Relaxed structures from a DFT study of a free-standing 0.77 nm thick (100) film of Ir (Fm-3m); 4 atomic layers, with 6.7 F atoms/nm² adsorbed in an ordered layer on the top face

They can include metastable forms, forms that only their symmetry keeps from distorting, and reference structures, such as a clean host or a free molecule. Many lattices were held, and may come from another functional.

A film (1 F and 8 Ir atoms), relaxed in PBEsol:
9
Lattice="2.724 2.724 0 -2.724 2.724 0 0 0 20.8" pbc="T T F"
Ir -1.346 1.527 7.456
Ir 1.378 1.512 7.456
Ir 0.012 0.158 9.266
Ir 0.019 2.882 9.266
Ir -1.347 1.508 11.204
Ir 1.377 1.532 11.205
Ir -0.044 0.158 13.054
Ir 0.073 2.882 13.054
F -1.349 2.884 14.607

A film (1 F and 8 Ir atoms), relaxed in r2SCAN:
9
Lattice="2.724 2.724 0 -2.724 2.724 0 0 0 20.8" pbc="T T F"
Ir -1.236 1.369 7.506
Ir -1.252 4.093 7.506
Ir -2.606 2.726 9.33
Ir 0.118 2.736 9.33
Ir -1.254 1.369 11.285
Ir -1.235 4.093 11.285
Ir -2.606 2.661 13.155
Ir 0.118 2.801 13.155
F 0.118 1.369 14.699

A film (1 F and 8 Ir atoms), relaxed in PBEsol:
9
Lattice="2.724 2.724 0 -2.724 2.724 0 0 0 20.8" pbc="T T F"
Ir -1.322 1.444 7.569
Ir 1.402 1.444 7.569
Ir 0.04 0.082 9.38
Ir 0.04 2.806 9.379
Ir -1.322 1.444 11.325
Ir 1.402 1.444 11.325
Ir 0.04 2.806 13.106
Ir 0.04 0.082 13.21
F 0.04 0.082 15.126

A film (1 F and 8 Ir atoms), relaxed in r2SCAN:
9
Lattice="2.724 2.724 0 -2.724 2.724 0 0 0 20.8" pbc="T T F"
Ir -1.322 1.444 7.544
Ir 1.402 1.444 7.544
Ir 0.04 0.082 9.367
Ir 0.04 2.806 9.365
Ir -1.322 1.444 11.333
Ir 1.402 1.444 11.333
Ir 0.04 2.806 13.126
Ir 0.04 0.082 13.228
F 0.04 0.082 15.15
